Relaxed surfaces of K5As4 (P21)

Miller indices refer to the conventional cell with roughly a = 6.4 Å, b = 6.6 Å, c = 14.5 Å, beta = 102.8°. A slab's termination, or an adsorbate's site, needn't be the most stable one. Unless it was free, the lattice is the bulk crystal's, which may come from another functional.

A (001) slab (8 As and 10 K atoms), relaxed in r2SCAN+rVV10:
18
Lattice="6.4288 0 0 0 6.6252 0 0 0 28.0059" pbc="T T F"
K 4.177 4.266 7.581
K 1.637 0.764 8.582
As 4.914 0.459 9.787
K 0.15 4.271 10.361
As 3.339 5.385 10.702
As 0.153 1.201 11.507
K 3.398 2.347 12.022
As 1.701 6.14 12.451
K 4.875 5.973 13.601
K 0.714 2.661 14.405
As 3.888 2.827 15.555
K 2.192 5.66 15.984
As 5.436 4.513 16.499
As 2.251 2.073 17.304
K 5.439 0.958 17.645
As 0.675 3.771 18.219
K 3.952 4.077 19.424
K 1.413 0.954 20.425

A (11-1) slab (24 As and 30 K atoms), relaxed in r2SCAN+rVV10 with the first 18 atoms held:
54
Lattice="9.2316 0 0 -1.9462 14.7794 0 0 0 28.7817" pbc="T T F"
K -1.503 11.882 12.351
K 3.662 4.654 12.77
As 1.699 11.468 13.138
K 4.095 13.754 13.072
As 6.051 2.544 13.282
K 6.858 6.433 13.558
K 0.043 3.043 13.952
K 1.581 7.365 14.061
As -1.21 14.345 14.417
As 1.072 13.403 14.622
K 4.835 9.732 15.153
As 6.302 12.753 15.313
As 6.195 3.806 15.41
K 3.696 1.682 15.633
K -0.385 10.671 15.71
As 4.481 5.597 15.849
As 2.194 4.618 15.9
K 7.632 1.026 16.431
K 3.888 11.151 7.713
K 8.096 3.677 8.303
K -0.762 13.334 8.534
K 2.251 5.292 8.693
As 1.413 1.985 8.904
K 4.61 1.979 9.344
As 6.523 10.541 9.38
K 6.182 7.182 9.652
As 3.374 13.529 9.783
As 5.676 12.759 10.159
K 0.176 9.19 10.306
As 1.609 12.064 10.69
As 1.409 3.268 10.992
K 8.238 1.022 11.076
As -0.33 5.043 11.199
As 6.569 4.023 11.271
K 4.098 10.136 11.388
K 2.789 0.341 11.812
K 3.212 12.609 17.058
K 8.463 5.289 17.232
K -0.409 14.453 17.62
As 6.412 12.025 17.713
As 1.555 3.068 17.759
K 2.663 6.877 18.442
K 4.784 3.681 18.49
K 7.038 8.421 18.893
As 5.689 0.273 19.101
As 5.945 13.948 19.297
As 1.86 13.649 19.84
As 1.658 4.218 19.939
As 6.95 5.434 20.156
K 8.219 2.407 20.321
As -0.031 6.002 20.411
K -0.702 12.166 20.396
K 4.135 12.006 21.043
K 3.416 1.723 21.187

A (011) slab (16 As and 20 K atoms), relaxed in r2SCAN+rVV10 with the first 15 atoms held:
36
Lattice="6.4288 0 0 -2.7947 16.0717 0 0 0 27.9449" pbc="T T F"
As -1.106 6.698 11.723
As 4.321 0.449 11.939
As 2.641 2.324 11.922
K 2.095 5.567 12.071
K -1.676 15.568 12.594
K 5.814 3.3 12.723
As 3.788 8.27 12.867
K 1.187 12.771 13.816
K 0.615 8.229 14.129
K 2.61 2.496 15.209
K 3.818 10.627 15.167
K 4.333 6.242 15.401
K 5.242 0.066 15.929
As -0.574 3.371 16.024
As 1.106 5.234 16.021
K 0.725 10.315 7.858
K -0.15 15.931 9.047
K 3.744 7.871 9.166
K 4.437 3.526 9.385
As 5.863 0.627 9.965
As 1.115 2.496 10.015
K 2.722 13.385 9.971
As 0.554 7.933 10.278
K -1.085 10.62 11.311
As 2.104 9.527 11.471
As 0.573 10.677 16.316
K -1.06 13.39 17.349
As 2.165 12.215 17.467
As -1.048 9.422 17.764
As 4.314 3.226 17.948
K 2.194 8.33 17.897
As 2.629 5.087 17.99
K 1.094 2.35 18.716
K -0.665 6.041 18.754
As 3.788 10.968 18.941
K 0.55 11.14 20.031

A (012) slab (24 As and 30 K atoms), relaxed in r2SCAN+rVV10 with the first 35 atoms held:
54
Lattice="6.4288 0 0 -2.7947 19.7479 0 0 0 33.1912" pbc="T T F"
K 2.61 6.816 12.247
As 1.106 9.671 12.183
As -1.106 14.196 12.556
K 3.982 0.87 12.692
As -0.574 7.897 12.755
K 2.095 13.226 13.233
As 3.788 16.043 13.165
K 5.242 4.722 13.675
As 2.641 10.093 14.082
K 0.615 16.389 14.379
K -0.615 11.266 14.547
K -2.61 18.989 14.634
As 4.321 8.312 14.671
K 1.119 7.605 15.586
K 1.676 2.485 15.752
As 0.574 19.387 15.761
K -2.095 14.886 16.198
As 4.903 1.504 16.364
As 1.106 14.116 17.096
K 2.61 11.261 17.16
As -1.106 18.642 17.468
K 3.982 5.316 17.605
As -0.574 12.343 17.668
As 0.154 0.741 18.077
K 2.095 17.671 18.145
K -1.187 9.167 18.587
As 2.641 14.538 18.994
K 3.41 1.087 19.291
K 0.184 3.687 19.546
K -0.615 15.712 19.459
As 4.321 12.758 19.583
K 1.119 12.051 20.499
As 3.369 4.085 20.673
K 1.676 6.931 20.664
K -2.095 19.332 21.11
K 1.371 17.202 8.177
K 3.766 14.478 9.751
As 0.537 14.952 10.798
K -1.254 17.854 10.873
K 4.4 10.408 11.282
As 2.073 16.794 11.48
As 4.942 5.924 21.22
K 2.559 15.822 22.003
As 1.047 18.628 22.042
As 1.723 3.398 22.439
As -0.611 16.788 22.571
K 4.972 2.411 22.945
As 0.133 5.247 23.027
K -1.435 13.528 23.317
As 2.588 19.031 23.945
K 3.305 5.857 23.987
K 2.07 0.449 24.398
As -2.167 17.226 24.443
K 1.039 16.605 25.426

A (013) slab (24 As and 30 K atoms), relaxed in r2SCAN+rVV10 with the first 28 atoms held:
54
Lattice="6.4288 0 0 -2.7947 24.6869 0 0 0 30.5478" pbc="T T F"
As -0.574 15.774 12.076
K 1.676 5.733 12.16
As 3.369 2.946 12.735
As 2.641 18.19 12.939
As 4.903 4.893 12.955
K -0.615 19.432 13.161
K 3.982 8.875 13.413
K -1.187 12.845 13.609
As 4.321 16.562 13.871
K -2.095 23.308 14.059
As 1.689 2.555 14.557
As 0.154 4.486 14.786
K 1.119 16.051 14.909
As 1.106 22.733 15.092
K 4.89 1.738 15.413
K 0.184 7.665 15.639
K 2.61 19.947 15.723
K 3.41 5.066 15.907
As -0.574 21.108 16.006
K 1.676 11.067 16.089
As 3.369 8.28 16.664
As 4.903 10.227 16.885
As 2.641 23.524 16.869
K 2.18 0.079 17.091
K 3.982 14.209 17.342
K -1.187 18.179 17.538
As -2.108 21.896 17.8
K 0.699 3.955 17.988
K 3.619 21.857 7.666
K 1.642 0.525 8.31
As 0.458 22.375 8.646
As 2.044 24.292 9.059
K 4.198 3.743 9.509
K -1.975 18.04 10.141
As -1.182 21.863 10.48
As 3.708 23.78 10.869
As 1.114 17.421 11.189
K 1.993 20.98 11.236
K 2.592 14.641 11.599
K 0.139 2.24 11.776
K 0.555 24.353 11.96
As 1.696 7.914 18.51
As 0.126 9.853 18.77
K 1.173 21.376 18.907
As 3.853 3.466 19.048
K 4.96 7.03 19.206
K 5.356 0.693 19.56
K 3.28 10.502 19.699
As 2.191 1.765 19.919
As 5.394 4.22 20.845
K 2.078 5.437 21.075
K -1.427 23.453 21.377
As 0.641 2.546 21.675
K 3.853 2.119 22.766

A (11-2) slab (24 As and 30 K atoms), relaxed in r2SCAN+rVV10 with the first 20 atoms held:
54
Lattice="9.2316 0 0 2.8084 16.0693 0 0 0 27.6878" pbc="T T F"
K 4.37 14.85 11.5
K 4.798 7.037 11.984
K 5.198 0.886 12.139
K 1.564 2.886 12.297
As 8.399 0.714 13.011
As 9.236 10.025 13.076
As 1.718 8.183 13.165
As 5.491 3.835 13.419
As 6.948 9.101 13.404
As 7.773 2.991 13.884
K 8.45 6.21 13.983
K 3.94 10.146 14.597
As 3.772 2.564 14.731
K 7.135 12.075 14.847
K 3.155 5.808 14.934
K 11.09 13.112 15.063
K 5.113 15.692 15.437
K 6.316 0.681 15.704
As 6.329 8.269 15.688
K 9.552 8.937 16.188
K 4.33 15.033 7.613
K 9.166 5.254 7.779
K 6.017 0.736 8.124
As 4.584 7.795 8.794
As 6.218 6.077 9.04
As 0.829 1.706 9.154
As 2.218 7.092 9.225
K 3.638 4.237 9.5
As 6.807 14.698 9.545
As 3.146 1.025 9.721
K 8.348 8.131 10.403
As 8.307 0.586 10.498
K 2.499 9.966 10.533
K 6.407 11.434 10.715
K 7.68 3.837 10.784
K 9.578 13.831 11.184
As 1.571 6.316 11.522
K 0.69 2.892 16.279
K 6.39 4.85 16.503
As 3.902 2.565 17.195
As 4.624 11.956 17.208
As 6.345 10.15 17.377
As 1.135 5.732 17.547
As 2.295 11.083 17.481
K 3.782 8.185 17.907
As 3.389 4.859 18.129
K 8.658 12.209 18.772
As 8.688 4.688 19.029
K 8 7.914 19.029
As 10.817 9.923 19.572
K 1.687 2.522 19.711
K 6 3.277 19.704
K 3.955 11.817 20.299
K 1.775 6.655 20.559

A (023) slab (32 As and 40 K atoms), relaxed in r2SCAN+rVV10 with the first 40 atoms held:
72
Lattice="6.4288 0 0 0.8394 35.393 0 0 0 30.3475" pbc="T T F"
K 2.447 18.501 12.028
K 3.818 12.94 12.217
As 2.529 28.039 12.235
K 5.73 26.984 12.771
As 0.993 29.783 13.094
K 4.333 8.66 13.197
As 6.275 23.763 13.177
K 4.821 34.38 13.262
As 0.574 13.178 13.388
As 1.526 21.918 13.513
K 2.61 4.936 13.646
K 5.31 15.998 13.775
K 3.019 24.861 13.8
As 1.106 7.773 13.979
As 2.108 14.941 14.245
As 5.855 5.937 14.3
K 4.753 21.091 14.322
K 4.249 29.958 14.345
K 5.242 2.665 14.769
As 5.323 12.203 14.976
K 1.024 32.497 14.958
K 2.095 11.148 15.512
As 3.788 13.947 15.835
As 2.641 7.927 15.918
K 1.539 28.217 15.938
K 1.187 18.544 16.003
As 4.208 32.735 16.129
As 4.321 6.082 16.254
K 6.244 24.493 16.387
K 1.676 0.162 16.516
K 5.814 9.025 16.541
As 4.74 27.33 16.72
As 3.06 25.494 17.041
As 5.742 34.498 16.986
K 1.119 5.255 17.063
K 0.615 14.121 17.086
K 2.447 22.221 17.51
K 3.818 16.661 17.699
As 2.529 31.759 17.717
K 5.73 30.704 18.253
K 5.01 31.628 8.312
K 0.975 28.709 9.493
K 0.779 14.949 10.48
K 1.628 24.497 10.475
As 4.174 29.02 10.595
K 6.219 20.858 10.751
K 2.389 31.879 11.076
As 4.738 23.618 11.271
As 3.055 21.758 11.537
As 5.711 30.753 11.519
As 0.956 33.506 18.617
K 4.278 12.39 18.7
As 6.258 27.511 18.685
As 0.557 16.893 18.836
As 1.515 25.669 18.96
K 2.532 8.803 19.061
K 2.941 28.57 19.275
K 5.355 19.748 19.386
As 1.013 11.558 19.538
As 2.147 18.607 19.703
K 4.088 33.957 19.679
As 5.781 9.662 19.776
K 4.726 24.934 19.869
K 4.951 6.323 19.956
As 5.354 15.907 20.48
K 2.156 14.861 20.815
As 3.769 17.636 21.373
As 2.555 11.659 21.485
As 4.231 9.802 21.695
K 5.675 12.741 22.094
K 0.526 17.998 22.414
K 1.003 9.034 22.562

A (012) slab (24 As and 30 K atoms), relaxed in r2SCAN+rVV10 with the first 27 atoms held:
54
Lattice="6.4288 0 0 -2.7947 19.7479 0 0 0 31.2499" pbc="T T F"
As 2.641 10.093 12.14
K 0.615 16.389 12.437
K -0.615 11.266 12.606
As 4.321 8.312 12.73
K -2.61 18.989 12.692
K 1.119 7.605 13.645
K 1.676 2.485 13.81
As 0.574 19.387 13.819
K -2.095 14.886 14.256
As 4.903 1.504 14.423
K 2.61 11.261 15.218
As 1.106 14.116 15.155
As -1.106 18.642 15.527
K 3.982 5.316 15.664
As -0.574 12.343 15.727
As 0.154 0.741 16.136
K 2.095 17.671 16.204
K -1.187 9.167 16.646
As 2.641 14.538 17.053
K 3.41 1.087 17.35
K -0.615 15.712 17.518
K 0.184 3.687 17.605
As 4.321 12.758 17.642
K 1.119 12.051 18.558
As 3.369 4.085 18.732
K 1.676 6.931 18.723
K -2.095 19.332 19.169
K 3.592 14.674 7.739
As 0.45 15.035 8.78
K -1.201 17.847 8.9
K 4.444 10.488 9.377
As 2.023 16.858 9.519
K 2.629 6.875 10.15
As 1.118 9.684 10.265
As -1.188 14.229 10.501
K 3.997 0.836 10.695
As -0.571 7.89 10.786
K 1.994 13.197 11.092
As 3.708 16.05 11.213
K 5.451 4.741 11.794
As 4.92 5.915 19.374
K 2.561 15.81 20.048
As 1.039 18.606 20.122
As 1.718 3.345 20.475
As -0.62 16.756 20.638
K 4.969 2.335 20.972
As 0.115 5.19 21.152
K -0.69 8.694 21.272
K -1.471 13.424 21.315
As 2.585 18.988 22.03
K 3.231 5.617 22.187
K 2.066 0.384 22.5
As -2.177 17.17 22.512
K 1.027 16.553 23.495
